Relaxed structures: F-43m ZrCoBi(110) on Fm-3m KF(100)

3 cells of ZrCoBi(110) on 6 of KF(100), with [1-1-2] along [011]; the film is strained by +4.8% and −1.2% in the plane and −1.5% along its normal. The learned potential PET-MAD placed the film on the substrate, for up to three pairs of terminations. DFT then relaxed up to 6 Å on each side of the interface, with the rest of the substrate held and the rest of the film rigid, and the same atoms of each slab alone.

The interface (33 Bi, 33 Co, 42 F, 42 K and 33 Zr atoms), relaxed in r2SCAN+rVV10:
183
Lattice="7.4622 0 0 0 11.1933 0 0 0 56" pbc="T T F"
K 0 0 7.553
K 3.731 0 7.553
F 1.865 1.864 7.575
F 5.596 1.864 7.575
K 0 3.731 7.553
K 3.731 3.731 7.553
F 1.865 5.595 7.575
F 5.596 5.595 7.575
K 0 7.462 7.553
K 3.731 7.462 7.553
F 1.865 9.326 7.575
F 5.596 9.326 7.575
F 0.004 0.005 10.186
F 3.735 0.005 10.186
K 1.875 1.873 10.199
K 5.606 1.873 10.199
F 0.004 3.737 10.186
F 3.735 3.737 10.186
K 1.875 5.604 10.199
K 5.606 5.604 10.199
F 0.004 7.468 10.186
F 3.735 7.468 10.186
K 1.875 9.335 10.199
K 5.606 9.335 10.199
K 0 0 12.842
K 3.731 0 12.842
F 1.866 1.866 12.842
F 5.597 1.866 12.842
K 0 3.731 12.842
K 3.731 3.731 12.842
F 1.866 5.597 12.842
F 5.597 5.597 12.842
K 0 7.462 12.842
K 3.731 7.462 12.842
F 1.866 9.328 12.842
F 5.597 9.328 12.842
F 0 0 15.481
F 3.731 0 15.481
K 1.866 1.866 15.481
K 5.597 1.866 15.481
F 0 3.731 15.481
F 3.731 3.731 15.481
K 1.866 5.597 15.481
K 5.597 5.597 15.481
F 0 7.462 15.481
F 3.731 7.462 15.481
K 1.866 9.328 15.481
K 5.597 9.328 15.481
K 0 0 18.119
K 3.731 0 18.119
F 1.866 1.866 18.119
F 5.597 1.866 18.119
K 0 3.731 18.119
K 3.731 3.731 18.119
F 1.866 5.597 18.119
F 5.597 5.597 18.119
K 0 7.462 18.119
K 3.731 7.462 18.119
F 1.866 9.328 18.119
F 5.597 9.328 18.119
K 1.858 1.872 20.716
K 5.601 1.869 20.712
F 7.443 3.71 20.746
K 1.823 5.548 20.738
K 5.623 5.614 20.749
K 5.554 9.302 20.73
K 1.897 9.368 20.745
F 3.739 0.032 20.77
F 3.74 3.736 20.79
F 0.083 7.496 20.85
F 7.449 11.182 20.783
F 3.63 7.42 20.851
F 1.852 1.879 23.169
F 5.634 5.445 23.203
F 5.52 9.505 23.165
K 7.354 0.122 23.482
K 3.863 3.586 23.493
K 3.834 7.271 23.701
K 7.146 7.61 23.66
K 3.725 0.098 23.807
K 0.06 3.652 23.992
F 5.588 1.894 24.572
F 2.626 9.196 24.75
F 1.049 5.884 24.851
Bi 0.478 0.105 26.738
Bi 2.98 3.766 26.726
Bi 5.431 7.559 26.7
Zr 5.431 1.979 26.784
Co 5.54 4.731 26.947
Zr 0.473 5.801 26.888
Zr 2.873 9.469 26.852
Co 3.044 0.978 26.981
Co 0.513 8.5 27.067
Co 6.774 1.057 28.949
Zr 1.863 1.889 28.949
Co 1.805 4.784 28.934
Zr 4.366 5.617 28.913
Bi 4.369 -0.001 28.973
Bi 6.847 3.728 28.954
Bi 1.89 7.473 29.021
Co 4.29 8.499 28.957
Zr 6.835 9.345 28.953
Bi 0.581 0.04 31.092
Co 3.083 1.003 31.109
Zr 5.556 1.926 31.097
Bi 3.075 3.774 31.085
Co 5.576 4.729 31.1
Zr 0.577 5.645 31.101
Bi 5.556 7.494 31.092
Co 0.594 8.463 31.127
Zr 3.074 9.393 31.108
Bi 4.334 0.025 33.245
Co 6.819 1.004 33.246
Zr 1.842 1.911 33.247
Bi 6.822 3.757 33.245
Co 1.844 4.735 33.246
Zr 4.33 5.642 33.247
Bi 1.847 7.488 33.245
Co 4.331 8.466 33.246
Zr 6.817 9.373 33.247
Bi 0.603 0.025 35.393
Co 3.087 1.004 35.393
Zr 5.574 1.911 35.394
Bi 3.091 3.757 35.393
Co 5.575 4.735 35.393
Zr 0.599 5.642 35.394
Bi 5.578 7.488 35.393
Co 0.6 8.466 35.393
Zr 3.086 9.373 35.394
Bi 4.334 0.025 37.54
Co 6.819 1.004 37.54
Zr 1.842 1.911 37.541
Bi 6.822 3.757 37.54
Co 1.844 4.735 37.54
Zr 4.33 5.642 37.541
Bi 1.847 7.488 37.54
Co 4.331 8.466 37.54
Zr 6.817 9.373 37.541
Bi 0.603 0.025 39.687
Co 3.087 1.004 39.688
Zr 5.574 1.911 39.689
Bi 3.091 3.757 39.687
Co 5.575 4.735 39.688
Zr 0.599 5.642 39.689
Bi 5.578 7.488 39.687
Co 0.6 8.466 39.688
Zr 3.086 9.373 39.689
Bi 4.334 0.025 41.834
Co 6.819 1.004 41.835
Zr 1.842 1.911 41.836
Bi 6.822 3.757 41.834
Co 1.844 4.735 41.835
Zr 4.33 5.642 41.836
Bi 1.847 7.488 41.834
Co 4.331 8.466 41.835
Zr 6.817 9.373 41.836
Co 3.087 1.002 43.95
Zr 5.558 1.917 43.948
Co 5.575 4.733 43.95
Zr 0.584 5.648 43.948
Co 0.6 8.464 43.95
Zr 3.071 9.38 43.948
Bi 0.592 0.036 43.992
Bi 3.08 3.767 43.992
Bi 5.567 7.498 43.992
Bi 4.356 0.003 46.049
Bi 6.844 3.734 46.049
Bi 1.869 7.466 46.049
Co 6.781 1.029 46.142
Co 1.806 4.76 46.142
Co 4.294 8.491 46.142
Zr 1.873 1.899 46.184
Zr 4.36 5.63 46.184
Zr 6.847 9.361 46.184
Co 3.071 1.008 48.053
Zr 5.535 1.928 48.104
Co 5.559 4.739 48.053
Zr 0.56 5.659 48.104
Co 0.584 8.47 48.053
Zr 3.047 9.39 48.104
Bi 0.547 0.044 48.466
Bi 3.034 3.775 48.466
Bi 5.521 7.506 48.466

The strained slab of F-43m ZrCoBi(110) alone (33 Bi, 33 Co and 33 Zr atoms), relaxed in r2SCAN+rVV10:
99
Lattice="7.4622 0 0 0 11.1933 0 0 0 35.84" pbc="T T F"
Bi 0.439 0.095 6.949
Bi 2.926 3.825 6.95
Bi 5.413 7.557 6.949
Co 3.025 0.996 7.391
Zr 5.438 1.969 7.363
Co 5.512 4.727 7.391
Zr 0.463 5.701 7.363
Co 0.537 8.458 7.391
Zr 2.95 9.432 7.363
Co 6.738 1.057 9.297
Zr 1.863 1.892 9.26
Co 1.763 4.788 9.297
Zr 4.35 5.623 9.26
Co 4.25 8.519 9.297
Zr 6.838 9.354 9.259
Bi 4.341 0.001 9.402
Bi 6.828 3.732 9.402
Bi 1.853 7.463 9.402
Bi 0.553 0.051 11.452
Co 3.058 1.01 11.499
Zr 5.519 1.933 11.5
Bi 3.041 3.782 11.452
Co 5.545 4.741 11.499
Zr 0.544 5.664 11.5
Bi 5.528 7.513 11.453
Co 0.57 8.472 11.498
Zr 3.031 9.395 11.5
Bi 4.303 0.036 13.625
Co 6.787 1.014 13.626
Zr 1.81 1.921 13.627
Bi 6.79 3.767 13.625
Co 1.812 4.745 13.626
Zr 4.298 5.652 13.627
Bi 1.815 7.498 13.625
Co 4.299 8.476 13.626
Zr 6.785 9.383 13.627
Bi 0.571 0.036 15.772
Co 3.056 1.014 15.773
Zr 5.542 1.921 15.774
Bi 3.059 3.767 15.772
Co 5.543 4.745 15.773
Zr 0.567 5.652 15.774
Bi 5.546 7.498 15.772
Co 0.568 8.476 15.773
Zr 3.054 9.383 15.774
Bi 4.303 0.036 17.92
Co 6.787 1.014 17.92
Zr 1.81 1.921 17.921
Bi 6.79 3.767 17.92
Co 1.812 4.745 17.92
Zr 4.298 5.652 17.921
Bi 1.815 7.498 17.92
Co 4.299 8.476 17.92
Zr 6.785 9.383 17.921
Bi 0.571 0.036 20.067
Co 3.056 1.014 20.067
Zr 5.542 1.921 20.069
Bi 3.059 3.767 20.067
Co 5.543 4.745 20.067
Zr 0.567 5.652 20.069
Bi 5.546 7.498 20.067
Co 0.568 8.476 20.067
Zr 3.054 9.383 20.069
Bi 4.303 0.036 22.214
Co 6.787 1.014 22.215
Zr 1.81 1.921 22.216
Bi 6.79 3.767 22.214
Co 1.812 4.745 22.215
Zr 4.298 5.652 22.216
Bi 1.815 7.498 22.214
Co 4.299 8.476 22.215
Zr 6.785 9.383 22.216
Co 3.056 1.012 24.329
Zr 5.527 1.927 24.327
Co 5.543 4.743 24.329
Zr 0.552 5.659 24.327
Co 0.568 8.474 24.329
Zr 3.039 9.39 24.327
Bi 0.56 0.046 24.372
Bi 3.048 3.777 24.372
Bi 5.535 7.508 24.372
Bi 4.325 0.013 26.429
Bi 6.812 3.745 26.429
Bi 1.837 7.476 26.429
Co 6.75 1.039 26.521
Co 1.775 4.77 26.521
Co 4.262 8.501 26.521
Zr 1.841 1.909 26.564
Zr 4.328 5.64 26.564
Zr 6.816 9.371 26.564
Co 3.039 1.018 28.433
Co 5.527 4.749 28.433
Co 0.552 8.48 28.433
Zr 5.503 1.938 28.484
Zr 0.528 5.669 28.484
Zr 3.015 9.4 28.484
Bi 0.515 0.054 28.846
Bi 3.002 3.785 28.846
Bi 5.489 7.516 28.846
